Relaxed crystal structures

GeWTe3 (P4/nmm), relaxed in r2SCAN+rVV10:
{"group": "P4/nmm", "origin": 2, "cell": {"a": 3.191, "c": 25.783}, "sites": [["Ge", "2c", 0.25, 0.25, 0.0284], ["W", "2c", 0.25, 0.25, 0.9201], ["Te", "2c", 0.25, 0.25, 0.1474], ["Te", "2c", 0.25, 0.25, 0.4257], ["Te", "2c", 0.25, 0.25, 0.7215]]}

GeWTe3 (Pnma), relaxed in r2SCAN+rVV10:
{"group": "Pnma", "cell": {"a": 9.217, "b": 3.678, "c": 16.034}, "sites": [["W", "4c", 0.1015, 0.25, 0.0381], ["Te", "4c", 0.9484, 0.75, 0.1279], ["Te", "4c", 0.3204, 0.75, -0.0035], ["Te", "4c", 0.2628, 0.25, 0.1918], ["Ge", "4c", 0.4662, 0.75, 0.1478]]}

GeWTe3 (C2/m), relaxed in r2SCAN+rVV10:
{"group": "C2/m", "cell": {"a": 7.012, "b": 11.236, "c": 7.528, "beta": 106.79}, "sites": [["W", "4g", 0, 0.3747, 0], ["Ge", "4i", 0.0629, 0, 0.1663], ["Te", "4i", 0.7437, 0, 0.2817], ["Te", "8j", 0.2688, 0.1922, 0.2331]]}

GeWTe3 (P1), relaxed in r2SCAN+rVV10:
{"group": "P1", "cell": {"a": 7.034, "b": 7.174, "c": 37.245, "alpha": 88.87, "beta": 89.01, "gamma": 119.35}, "sites": [["W", "1a", 0.0199, 0.0398, 0.0729], ["W", "1a", 0.5183, 0.0398, 0.0729], ["W", "1a", 0.448, 0.3967, 0.0674], ["W", "1a", 0.9475, 0.3953, 0.0671], ["Te", "1a", 0.3076, 0.1264, 0.126], ["Te", "1a", 0.8075, 0.1261, 0.1258], ["Te", "1a", 0.3134, 0.636, 0.1091], ["Te", "1a", 0.8145, 0.636, 0.1091], ["Te", "1a", 0.1613, 0.3103, 0.0144], ["Te", "1a", 0.6581, 0.3099, 0.0144], ["Te", "1a", 0.1524, 0.7987, 0.0309], ["Te", "1a", 0.6533, 0.8005, 0.031], ["W", "1a", 0.1526, 0.8418, 0.2656], ["W", "1a", 0.6526, 0.8418, 0.2656], ["W", "1a", 0.226, 0.4876, 0.2599], ["W", "1a", 0.7259, 0.4876, 0.2599], ["Te", "1a", 0.3444, 0.7351, 0.3185], ["Te", "1a", 0.8444, 0.7352, 0.3185], ["Te", "1a", 0.344, 0.2314, 0.3019], ["Te", "1a", 0.8441, 0.2314, 0.3019], ["Te", "1a", 0.0346, 0.5951, 0.207], ["Te", "1a", 0.5346, 0.5952, 0.2069], ["Te", "1a", 0.0343, 0.0977, 0.2237], ["Te", "1a", 0.5344, 0.0977, 0.2237], ["W", "1a", -0.0414, -0.008, 0.4591], ["W", "1a", 0.4586, -0.012, 0.4584], ["W", "1a", 0.3911, 0.3458, 0.4533], ["W", "1a", 0.8841, 0.3464, 0.4534], ["Te", "1a", 0.2485, 0.0747, 0.5114], ["Te", "1a", 0.743, 0.0751, 0.5118], ["Te", "1a", 0.2539, 0.5849, 0.4948], ["Te", "1a", 0.7556, 0.5899, 0.4952], ["Te", "1a", 0.0993, 0.2604, 0.4006], ["Te", "1a", 0.5988, 0.258, 0.3999], ["Te", "1a", 0.091, 0.7498, 0.4168], ["Te", "1a", 0.594, 0.7492, 0.4167], ["Ge", "1a", -0.0212, 0.0572, 0.587], ["Ge", "1a", 0.3064, 0.7353, 0.5838], ["Ge", "1a", 0.6304, 0.3869, 0.5837], ["Te", "1a", 0.3028, 0.0523, 0.6273], ["Te", "1a", 0.6281, 0.7146, 0.6234], ["Te", "1a", -0.0329, 0.3899, 0.6223], ["Ge", "1a", 0.6277, 0.0401, 0.6857], ["Ge", "1a", -0.0378, 0.7084, 0.6856], ["Ge", "1a", 0.294, 0.3725, 0.6856], ["Te", "1a", -0.0439, 0.0325, 0.7247], ["Te", "1a", 0.2892, 0.701, 0.7245], ["Te", "1a", 0.6213, 0.3652, 0.7244], ["Ge", "1a", 0.2832, 0.0212, 0.7853], ["Ge", "1a", 0.6167, 0.6879, 0.7855], ["Ge", "1a", -0.0502, 0.3547, 0.7855], ["Te", "1a", 0.6113, 0.0139, 0.8242], ["Te", "1a", -0.0556, 0.6804, 0.8243], ["Te", "1a", 0.2774, 0.3472, 0.8242], ["Ge", "1a", -0.062, -0.0009, 0.8861], ["Ge", "1a", 0.2749, 0.6723, 0.886], ["Ge", "1a", 0.6004, 0.3357, 0.8855], ["Te", "1a", 0.2669, -0.0041, 0.9251], ["Te", "1a", 0.5987, 0.6599, 0.9252], ["Te", "1a", -0.069, 0.3291, 0.9229]]}

GeWTe3 (P-1), relaxed in r2SCAN+rVV10:
{"group": "P-1", "cell": {"a": 7.011, "b": 7.149, "c": 37.688, "alpha": 86.21, "beta": 88.98, "gamma": 119.36}, "sites": [["W", "2i", 0.9628, 0.1761, 0.0029], ["W", "2i", 0.4628, 0.1761, 0.0029], ["Te", "2i", 0.1454, 0.0514, 0.0555], ["Te", "2i", 0.6454, 0.0515, 0.0555], ["Te", "2i", 0.1483, 0.5542, 0.0389], ["Te", "2i", 0.6484, 0.5542, 0.0389], ["W", "2i", 0.7186, 0.2246, 0.1947], ["W", "2i", 0.2182, 0.2235, 0.1945], ["W", "2i", 0.1489, 0.5826, 0.1889], ["W", "2i", 0.6476, 0.5826, 0.1889], ["Te", "2i", -0.0007, 0.2934, 0.2471], ["Te", "2i", 0.4967, 0.2933, 0.2471], ["Te", "2i", 0.0069, 0.808, 0.2309], ["Te", "2i", 0.5078, 0.8098, 0.2309], ["Te", "2i", 0.8683, 0.5127, 0.1364], ["Te", "2i", 0.3682, 0.5125, 0.1363], ["Te", "2i", 0.8589, -0.0022, 0.1529], ["Te", "2i", 0.3598, -0.0022, 0.1529], ["Te", "2i", 0.3782, 0.5828, 0.338], ["Te", "2i", 0.7138, 0.2493, 0.3399], ["Te", "2i", 0.0467, 0.9191, 0.3378], ["Ge", "2i", 0.7007, 0.5669, 0.3766], ["Ge", "2i", 0.0373, 0.2302, 0.3772], ["Ge", "2i", 0.3641, 0.8943, 0.3767], ["Te", "2i", 0.0189, 0.5322, 0.4373], ["Te", "2i", 0.3529, 0.1993, 0.4373], ["Te", "2i", 0.686, 0.8661, 0.4373], ["Ge", "2i", 0.3398, 0.5123, 0.4761], ["Ge", "2i", 0.6732, 0.1789, 0.4761], ["Ge", "2i", 0.0065, 0.8455, 0.4761]]}

GeWTe3 (P312), relaxed in r2SCAN+rVV10:
{"group": "P312", "cell": {"a": 7.067, "c": 37.588}, "sites": [["W", "1c", "1/3", "2/3", 0], ["W", "3j", 0.8333, 0.1667, 0], ["Te", "2i", "2/3", "1/3", 0.0479], ["Te", "6l", 0.1667, 0.8334, 0.0479], ["W", "2i", "2/3", "1/3", 0.1891], ["W", "6l", 0.1683, 0.8343, 0.1892], ["Te", "2h", "1/3", "2/3", 0.1411], ["Te", "6l", 0.8324, 0.1656, 0.1412], ["Te", "2h", "1/3", "2/3", 0.2373], ["Te", "6l", 0.8314, 0.1646, 0.237], ["Te", "6l", 0.3332, -0.0015, 0.3383], ["Ge", "6l", 0.667, 0.0004, 0.3767], ["Te", "2g", 0, 0, 0.4372], ["Te", "2h", "1/3", "2/3", 0.4371], ["Te", "2i", "2/3", "1/3", 0.4372], ["Ge", "6l", 0.3334, 0, 0.4761]]}

GeWTe3 (P2/m), relaxed in r2SCAN+rVV10:
{"group": "P2/m", "cell": {"a": 6.501, "b": 6.948, "c": 6.38, "beta": 87.8}, "sites": [["W", "2i", 0, 0.2955, 0], ["Ge", "2m", 0.0998, 0, 0.2884], ["Te", "2m", 0.7287, 0, 0.1298], ["Te", "2n", 0.8443, 0.5, 0.3382], ["Te", "2n", 0.327, 0.5, 0.1506]]}

GeWTe3 (P-1), relaxed in r2SCAN+rVV10:
{"group": "P-1", "cell": {"a": 6.983, "b": 7.117, "c": 38.293, "alpha": 91.33, "beta": 89, "gamma": 119.38}, "sites": [["W", "2i", 0.9637, 0.1781, 0.0028], ["W", "2i", 0.4638, 0.1781, 0.0028], ["Te", "2i", 0.1628, 0.086, 0.0545], ["Te", "2i", 0.6628, 0.086, 0.0545], ["Te", "2i", 0.1604, 0.5782, 0.0383], ["Te", "2i", 0.6604, 0.5782, 0.0383], ["W", "2i", 0.7807, 0.3482, 0.1913], ["W", "2i", 0.2812, 0.3494, 0.1916], ["W", "2i", 0.2086, 0.7042, 0.186], ["W", "2i", 0.7097, 0.7042, 0.186], ["Te", "2i", 0.0758, 0.4509, 0.2431], ["Te", "2i", 0.5785, 0.4511, 0.2431], ["Te", "2i", 0.0818, 0.9574, 0.2272], ["Te", "2i", 0.581, 0.9557, 0.2273], ["Te", "2i", 0.9126, 0.6011, 0.1342], ["Te", "2i", 0.4127, 0.6014, 0.1343], ["Te", "2i", 0.9093, 0.0967, 0.1504], ["Te", "2i", 0.4084, 0.0967, 0.1504], ["Te", "2i", 0.3322, 0.483, 0.3346], ["Te", "2i", 0.6643, 0.1502, 0.333], ["Te", "2i", -0.0033, 0.815, 0.3331], ["Ge", "2i", 0.6668, 0.4866, 0.3718], ["Ge", "2i", -0.0053, 0.1509, 0.3715], ["Ge", "2i", 0.3305, 0.8226, 0.3715], ["Ge", "2i", -0.003, 0.4915, 0.4195], ["Ge", "2i", 0.3316, 0.1579, 0.4195], ["Ge", "2i", 0.6651, 0.8255, 0.4195], ["Te", "2i", 0.3314, 0.4955, 0.4574], ["Te", "2i", 0.6645, 0.1624, 0.4576], ["Te", "2i", -0.0022, 0.8289, 0.4576]]}

GeWTe3 (P-1), relaxed in r2SCAN+rVV10:
{"group": "P-1", "cell": {"a": 6.975, "b": 7.112, "c": 38.99, "alpha": 88.22, "beta": 92.52, "gamma": 119.36}, "sites": [["W", "2i", 0.9647, 0.1778, 0.0027], ["W", "2i", 0.4649, 0.1783, 0.0026], ["Te", "2i", 0.1775, 0.0775, 0.0534], ["Te", "2i", 0.6766, 0.0777, 0.0535], ["Te", "2i", 0.17, 0.5712, 0.0377], ["Te", "2i", 0.67, 0.5713, 0.0381], ["Te", "2i", 0.5386, 0.2589, 0.1423], ["Te", "2i", 0.87, 0.9213, 0.1427], ["Te", "2i", 0.2042, 0.5897, 0.1422], ["Ge", "2i", 0.8802, 0.2545, 0.1798], ["Ge", "2i", 0.2143, 0.9211, 0.1798], ["Ge", "2i", 0.5459, 0.5867, 0.18], ["Ge", "2i", 0.2275, 0.2487, 0.2272], ["Ge", "2i", 0.563, 0.9201, 0.2272], ["Ge", "2i", 0.8906, 0.5838, 0.2269], ["Te", "2i", 0.5707, 0.2493, 0.2651], ["Te", "2i", 0.9032, 0.914, 0.2649], ["Te", "2i", 0.2348, 0.5817, 0.2636], ["W", "2i", 0.1354, 0.8166, 0.4095], ["W", "2i", 0.6366, 0.8166, 0.4095], ["W", "2i", 0.2069, 0.4613, 0.4041], ["W", "2i", 0.7063, 0.46, 0.4044], ["Te", "2i", 0.3488, 0.7173, 0.4603], ["Te", "2i", 0.8486, 0.7168, 0.4605], ["Te", "2i", 0.3408, 0.2098, 0.4447], ["Te", "2i", 0.8416, 0.2098, 0.4447], ["Te", "2i", -0.0071, 0.5609, 0.3534], ["Te", "2i", 0.4954, 0.5607, 0.3534], ["Te", "2i", 0.0018, 0.0685, 0.369], ["Te", "2i", 0.501, 0.0668, 0.3689]]}

GeWTe3 (P-1), relaxed in r2SCAN+rVV10:
{"group": "P-1", "cell": {"a": 7.456, "b": 7.628, "c": 10.505, "alpha": 109.02, "beta": 90.46, "gamma": 105.18}, "sites": [["Ge", "2i", 0.1143, 0.4712, 0.1445], ["Ge", "2i", 0.3783, 0.5252, 0.8549], ["W", "2i", 0.1195, 0.5426, 0.4056], ["W", "2i", 0.3272, 0.4602, 0.5949], ["Te", "2i", 0.0388, 0.1844, 0.6303], ["Te", "2i", 0.1917, 0.7488, 0.0333], ["Te", "2i", 0.1879, 0.7648, 0.673], ["Te", "2i", 0.3086, 0.2601, 0.9805], ["Te", "2i", 0.3187, 0.2683, 0.3332], ["Te", "2i", 0.4562, 0.7768, 0.3575]]}
